Relaxed structures from a DFT study of Ta (Im-3m); in shear on (110) along [1-11]

They can include metastable forms, forms that only their symmetry keeps from distorting, and reference structures, such as a clean host or a free molecule. Many lattices were held, and may come from another functional.

The crystal (Ta), relaxed in r2SCAN with its shear strain held at 1.4% and its other strains free:
{"group": "P-1", "cell": {"a": 2.852, "b": 2.86, "c": 2.861, "alpha": 109.48, "beta": 109.87, "gamma": 108.83}, "sites": [["Ta", "1a", 0, 0, 0]]}

The crystal (Ta), relaxed in r2SCAN with its shear strain held at 3.5% and its other strains free:
{"group": "P-1", "cell": {"a": 2.841, "b": 2.859, "c": 2.862, "alpha": 109.51, "beta": 110.46, "gamma": 107.83}, "sites": [["Ta", "1a", 0, 0, 0]]}

The crystal (Ta), relaxed in r2SCAN with its shear strain held at 7% and its other strains free:
{"group": "P-1", "cell": {"a": 2.824, "b": 2.856, "c": 2.868, "alpha": 109.52, "beta": 111.49, "gamma": 106.15}, "sites": [["Ta", "1a", 0, 0, 0]]}

The crystal (Ta), relaxed in r2SCAN with its shear strain held at 10.5% and its other strains free:
{"group": "P-1", "cell": {"a": 2.808, "b": 2.852, "c": 2.878, "alpha": 109.36, "beta": 112.63, "gamma": 104.51}, "sites": [["Ta", "1a", 0, 0, 0]]}

The crystal (Ta), relaxed in r2SCAN with its shear strain held at 14% and its other strains free:
{"group": "P-1", "cell": {"a": 2.807, "b": 2.845, "c": 2.888, "alpha": 108.49, "beta": 114.41, "gamma": 103.13}, "sites": [["Ta", "1a", 0, 0, 0]]}

The crystal (Ta), relaxed in r2SCAN with its shear strain held at 17.5% and its other strains free:
{"group": "P-1", "cell": {"a": 2.8, "b": 2.835, "c": 2.9, "alpha": 108.69, "beta": 115.31, "gamma": 101.21}, "sites": [["Ta", "1a", 0, 0, 0]]}

The crystal (Ta), relaxed in r2SCAN with its shear strain held at 12.25% and its other strains free:
{"group": "P-1", "cell": {"a": 2.805, "b": 2.848, "c": 2.884, "alpha": 108.89, "beta": 113.51, "gamma": 103.84}, "sites": [["Ta", "1a", 0, 0, 0]]}

The crystal (Ta), relaxed in r2SCAN with its shear strain held at 11.37% and its other strains free:
{"group": "P-1", "cell": {"a": 2.805, "b": 2.85, "c": 2.881, "alpha": 109.14, "beta": 113.04, "gamma": 104.18}, "sites": [["Ta", "1a", 0, 0, 0]]}

The crystal (Ta), relaxed in r2SCAN with its shear strain held at 24.5% and its other strains free:
{"group": "P-1", "cell": {"a": 2.79, "b": 2.797, "c": 2.951, "alpha": 110.69, "beta": 116.39, "gamma": 96.27}, "sites": [["Ta", "1a", 0, 0, 0]]}

The crystal (Ta), relaxed in r2SCAN with its shear strain held at 22.75% and its other strains free:
{"group": "P-1", "cell": {"a": 2.789, "b": 2.811, "c": 2.934, "alpha": 109.99, "beta": 116.16, "gamma": 97.68}, "sites": [["Ta", "1a", 0, 0, 0]]}

The crystal (Ta), relaxed in r2SCAN with its shear strain held at 21% and its other strains free:
{"group": "P-1", "cell": {"a": 2.792, "b": 2.82, "c": 2.921, "alpha": 109.44, "beta": 115.9, "gamma": 98.94}, "sites": [["Ta", "1a", 0, 0, 0]]}

The crystal (Ta), relaxed in PBEsol with its shear strain held at 1.4% and its other strains free:
{"group": "P-1", "cell": {"a": 2.832, "b": 2.841, "c": 2.841, "alpha": 109.47, "beta": 109.86, "gamma": 108.84}, "sites": [["Ta", "1a", 0, 0, 0]]}

The crystal (Ta), relaxed in PBEsol with its shear strain held at 3.5% and its other strains free:
{"group": "P-1", "cell": {"a": 2.82, "b": 2.84, "c": 2.842, "alpha": 109.46, "beta": 110.42, "gamma": 107.88}, "sites": [["Ta", "1a", 0, 0, 0]]}

The crystal (Ta), relaxed in PBEsol with its shear strain held at 7% and its other strains free:
{"group": "P-1", "cell": {"a": 2.8, "b": 2.837, "c": 2.847, "alpha": 109.45, "beta": 111.37, "gamma": 106.22}, "sites": [["Ta", "1a", 0, 0, 0]]}

The crystal (Ta), relaxed in PBEsol with its shear strain held at 10.5% and its other strains free:
{"group": "P-1", "cell": {"a": 2.786, "b": 2.829, "c": 2.859, "alpha": 109.2, "beta": 112.58, "gamma": 104.57}, "sites": [["Ta", "1a", 0, 0, 0]]}

The crystal (Ta), relaxed in PBEsol with its shear strain held at 14% and its other strains free:
{"group": "P-1", "cell": {"a": 2.779, "b": 2.821, "c": 2.867, "alpha": 108.74, "beta": 113.93, "gamma": 103.0}, "sites": [["Ta", "1a", 0, 0, 0]]}

The crystal (Ta), relaxed in PBEsol with its shear strain held at 17.5% and its other strains free:
{"group": "P-1", "cell": {"a": 2.772, "b": 2.812, "c": 2.877, "alpha": 108.92, "beta": 114.77, "gamma": 101.1}, "sites": [["Ta", "1a", 0, 0, 0]]}

The crystal (Ta), relaxed in PBEsol with its shear strain held at 24.5% and its other strains free:
{"group": "P-1", "cell": {"a": 2.765, "b": 2.777, "c": 2.921, "alpha": 110.54, "beta": 116.0, "gamma": 96.39}, "sites": [["Ta", "1a", 0, 0, 0]]}

The crystal (Ta), relaxed in PBEsol with its shear strain held at 22.75% and its other strains free:
{"group": "P-1", "cell": {"a": 2.764, "b": 2.789, "c": 2.905, "alpha": 109.95, "beta": 115.7, "gamma": 97.72}, "sites": [["Ta", "1a", 0, 0, 0]]}

The crystal (Ta), relaxed in PBEsol with its shear strain held at 21% and its other strains free:
{"group": "P-1", "cell": {"a": 2.765, "b": 2.798, "c": 2.894, "alpha": 109.52, "beta": 115.39, "gamma": 98.92}, "sites": [["Ta", "1a", 0, 0, 0]]}

The crystal (Ta), relaxed in RPBE with its shear strain held at 1.4% and its other strains free:
{"group": "P-1", "cell": {"a": 2.882, "b": 2.89, "c": 2.89, "alpha": 109.48, "beta": 109.88, "gamma": 108.83}, "sites": [["Ta", "1a", 0, 0, 0]]}

The crystal (Ta), relaxed in RPBE with its shear strain held at 3.5% and its other strains free:
{"group": "P-1", "cell": {"a": 2.872, "b": 2.89, "c": 2.891, "alpha": 109.49, "beta": 110.5, "gamma": 107.85}, "sites": [["Ta", "1a", 0, 0, 0]]}

The crystal (Ta), relaxed in RPBE with its shear strain held at 7% and its other strains free:
{"group": "P-1", "cell": {"a": 2.856, "b": 2.887, "c": 2.897, "alpha": 109.51, "beta": 111.56, "gamma": 106.15}, "sites": [["Ta", "1a", 0, 0, 0]]}

The crystal (Ta), relaxed in RPBE with its shear strain held at 10.5% and its other strains free:
{"group": "P-1", "cell": {"a": 2.843, "b": 2.883, "c": 2.905, "alpha": 109.33, "beta": 112.75, "gamma": 104.52}, "sites": [["Ta", "1a", 0, 0, 0]]}

The crystal (Ta), relaxed in RPBE with its shear strain held at 14% and its other strains free:
{"group": "P-1", "cell": {"a": 2.839, "b": 2.877, "c": 2.914, "alpha": 108.62, "beta": 114.38, "gamma": 103.08}, "sites": [["Ta", "1a", 0, 0, 0]]}

The crystal (Ta), relaxed in RPBE with its shear strain held at 17.5% and its other strains free:
{"group": "P-1", "cell": {"a": 2.834, "b": 2.869, "c": 2.926, "alpha": 108.8, "beta": 115.32, "gamma": 101.19}, "sites": [["Ta", "1a", 0, 0, 0]]}

The crystal (Ta), relaxed in RPBE with its shear strain held at 12.25% and its other strains free:
{"group": "P-1", "cell": {"a": 2.84, "b": 2.88, "c": 2.91, "alpha": 108.97, "beta": 113.54, "gamma": 103.81}, "sites": [["Ta", "1a", 0, 0, 0]]}

The crystal (Ta), relaxed in RPBE with its shear strain held at 21% and its other strains free:
{"group": "P-1", "cell": {"a": 2.828, "b": 2.857, "c": 2.943, "alpha": 109.4, "beta": 116.03, "gamma": 99.03}, "sites": [["Ta", "1a", 0, 0, 0]]}

The crystal (Ta), relaxed in RPBE with its shear strain held at 24.5% and its other strains free:
{"group": "P-1", "cell": {"a": 2.825, "b": 2.838, "c": 2.97, "alpha": 110.53, "beta": 116.59, "gamma": 96.51}, "sites": [["Ta", "1a", 0, 0, 0]]}

The crystal (Ta), relaxed in RPBE with its shear strain held at 22.75% and its other strains free:
{"group": "P-1", "cell": {"a": 2.827, "b": 2.849, "c": 2.954, "alpha": 109.87, "beta": 116.34, "gamma": 97.84}, "sites": [["Ta", "1a", 0, 0, 0]]}

The crystal (Ta), relaxed in RPBE with its shear strain held at 23.63% and its other strains free:
{"group": "P-1", "cell": {"a": 2.826, "b": 2.844, "c": 2.961, "alpha": 110.16, "beta": 116.48, "gamma": 97.2}, "sites": [["Ta", "1a", 0, 0, 0]]}

The crystal (Ta), relaxed in RPBE with its shear strain held at 22% and its other strains free:
{"group": "P-1", "cell": {"a": 2.827, "b": 2.852, "c": 2.949, "alpha": 109.66, "beta": 116.22, "gamma": 98.35}, "sites": [["Ta", "1a", 0, 0, 0]]}
